Relaxed point defects in ZrTaC2 (R-3m)

Each is one defect in a periodic cell, named by the atoms that it adds and removes. Nearby atoms may have rearranged, and its site needn't be the most stable one. Unless it was free, the lattice is the bulk crystal's, which may come from another functional.

Cu in place of one Zr atom (C30CuTa15Zr14), relaxed in r2SCAN:
60
Lattice="-4.845 8.3917 0 8.075 -0.9324 -5.3057 -8.075 -0.9324 -5.3057" pbc="T T T"
Zr -1.59 0.892 -10.608
C -1.625 -0.92 -9.173
C 1.626 -0.922 -9.166
C -3.227 1.866 -9.206
C -0.002 1.855 -9.207
C -4.84 4.645 -9.174
C -1.626 4.664 -9.212
Ta -0.004 -0.036 -7.985
Ta -1.636 2.778 -7.965
Ta -6.421 5.617 -7.994
Ta -3.275 5.606 -7.996
Ta -3.262 -0.003 -7.931
Ta 3.265 0.007 -7.929
Ta -4.865 2.768 -7.935
C -4.856 0.927 -6.698
C -1.62 0.936 -6.699
C 1.625 0.941 -6.701
C -6.461 3.717 -6.702
C -3.232 3.724 -6.699
C 0.004 3.732 -6.715
C -8.087 6.532 -6.704
C -4.845 6.527 -6.701
C -1.601 6.534 -6.707
Zr -1.622 -0.933 -5.306
Zr 1.622 -0.932 -5.306
Zr 4.913 -0.927 -5.306
Zr -6.494 1.816 -5.291
Zr -3.239 1.858 -5.283
Zr 0.004 1.869 -5.299
Zr 3.244 1.875 -5.286
Zr -8.089 4.651 -5.325
Zr -4.849 4.658 -5.312
Zr -1.606 4.669 -5.329
Zr 1.649 4.711 -5.32
Zr -9.758 7.454 -5.306
C -3.244 -0.007 -3.905
C 0 0 -3.91
C 3.242 -0.005 -3.907
C -4.849 2.795 -3.897
C -1.613 2.803 -3.912
C 1.616 2.809 -3.909
C -6.47 5.586 -3.91
C -3.225 5.591 -3.912
C 0.011 5.6 -3.913
Ta -6.46 3.73 -2.653
Ta 0.02 3.758 -2.677
Ta -8.11 6.52 -2.682
Ta -1.583 6.53 -2.68
Ta -1.57 0.92 -2.616
Ta 1.576 0.91 -2.618
Ta -3.209 3.749 -2.647
Ta -4.841 6.563 -2.626
C -3.219 1.863 -1.399
C -0.005 1.882 -1.438
C -4.843 4.672 -1.405
C -1.617 4.66 -1.405
C -6.471 7.449 -1.445
C -3.22 7.447 -1.439
Cu 0 0 0
Zr -3.255 5.635 -0.004

Cu in place of one Ta atom (C30CuTa14Zr15), relaxed in r2SCAN:
60
Lattice="-4.845 8.3917 0 8.075 -0.9324 -5.3057 -8.075 -0.9324 -5.3057" pbc="T T T"
C -1.615 -0.936 -9.206
C 1.613 -0.933 -9.208
C -3.235 1.865 -9.206
C -0.013 1.858 -9.215
C -4.844 4.664 -9.22
C -1.625 4.656 -9.215
Ta -4.849 2.801 -7.969
Ta -1.611 2.803 -7.984
Ta -6.463 5.591 -7.96
Ta -3.227 5.598 -7.957
Ta -3.234 -0.006 -7.933
Ta 0.004 -0.004 -7.948
Ta 3.238 0.01 -7.93
C -4.832 0.939 -6.702
C -1.61 0.932 -6.711
C 1.612 0.921 -6.707
C -6.458 3.731 -6.709
C -3.23 3.734 -6.711
C 0.007 3.733 -6.719
C -8.065 6.533 -6.702
C -4.845 6.525 -6.697
C -1.625 6.53 -6.704
Zr 1.64 4.679 -5.356
Zr -4.816 -0.919 -5.27
Zr 3.218 1.84 -5.277
Zr -6.46 1.865 -5.306
Zr -3.216 1.878 -5.292
Zr 0.012 1.889 -5.334
Zr -8.104 4.649 -5.341
Zr -4.844 4.677 -5.274
Zr -1.59 4.66 -5.335
Zr -3.255 7.443 -5.255
Zr -6.435 7.453 -5.261
Zr -0.025 7.462 -5.276
C -3.221 0.002 -3.9
C 3.223 -0.004 -3.892
C -0.001 0.08 -3.927
C -4.847 2.798 -3.904
C -1.603 2.805 -3.909
C 1.618 2.808 -3.904
C -6.53 5.551 -3.935
C -3.166 5.555 -3.929
C 0.01 5.592 -3.907
Ta -0.008 3.719 -2.681
Ta -6.43 3.77 -2.667
Ta -3.254 3.764 -2.656
Ta -8.016 6.533 -2.655
Cu -4.845 6.527 -2.653
Ta -1.674 6.52 -2.65
Ta -1.591 0.898 -2.649
Ta 1.585 0.892 -2.639
C -3.242 1.857 -1.397
C 0.002 1.864 -1.401
C -4.844 4.582 -1.379
C -1.624 4.66 -1.406
C -6.524 7.499 -1.377
C -3.16 7.503 -1.37
Zr -1.629 2.784 -0.014
Zr -3.255 5.601 -0.044
Zr -4.846 8.377 -0.032

Cu in place of one C atom (C29CuTa15Zr15), relaxed in r2SCAN:
60
Lattice="-4.845 8.3917 0 8.075 -0.9324 -5.3057 -8.075 -0.9324 -5.3057" pbc="T T T"
Zr -4.845 6.526 -10.576
C -1.62 -0.926 -9.211
C 1.621 -0.928 -9.21
C -3.232 1.864 -9.209
C 0 1.881 -9.23
C -4.846 4.655 -9.212
C -1.597 4.653 -9.229
Ta -3.22 -0.011 -7.962
Ta 3.222 -0.006 -7.961
Ta -0.001 0.168 -8.042
Ta -4.848 2.819 -7.957
Ta -6.611 5.505 -8.04
Ta -3.082 5.514 -8.042
Ta -1.632 2.788 -7.949
Ta 1.623 2.823 -7.933
Ta 0.023 5.588 -7.941
C -4.843 0.935 -6.712
C -1.612 0.94 -6.71
C 1.619 0.941 -6.707
C -6.468 3.725 -6.715
C -3.226 3.726 -6.713
C 0.003 3.731 -6.704
C -8.082 6.523 -6.714
Cu -4.846 6.525 -6.712
C -1.609 6.524 -6.712
Zr -4.854 -0.928 -5.334
Zr 4.854 -0.926 -5.333
Zr -6.46 1.852 -5.337
Zr -3.223 1.868 -5.32
Zr 0.003 1.855 -5.311
Zr 3.232 1.879 -5.307
Zr 1.618 4.649 -5.313
Zr -8.069 4.667 -5.312
Zr -1.621 4.664 -5.31
Zr -1.703 -0.88 -5.205
Zr 1.705 -0.876 -5.207
Zr -4.842 4.561 -5.203
C -3.24 0.009 -3.895
C 0 0.008 -3.893
C 3.239 0.012 -3.897
C -4.84 2.784 -3.893
C -1.617 2.793 -3.903
C 1.614 2.794 -3.903
C -6.46 5.594 -3.896
C -3.23 5.589 -3.895
C -0.02 5.578 -3.923
Ta -0.003 3.704 -2.656
Ta -4.847 6.531 -2.652
Ta -1.594 0.947 -2.642
Ta 1.604 0.945 -2.645
Ta -3.212 3.73 -2.638
Ta -1.64 6.516 -2.637
C -3.231 1.868 -1.403
C -0.003 1.863 -1.397
C -4.843 4.663 -1.398
C -1.619 4.659 -1.4
C -6.454 7.459 -1.399
C -3.235 7.458 -1.397
Zr -1.627 2.797 -0.023
Zr -3.243 5.584 -0.014
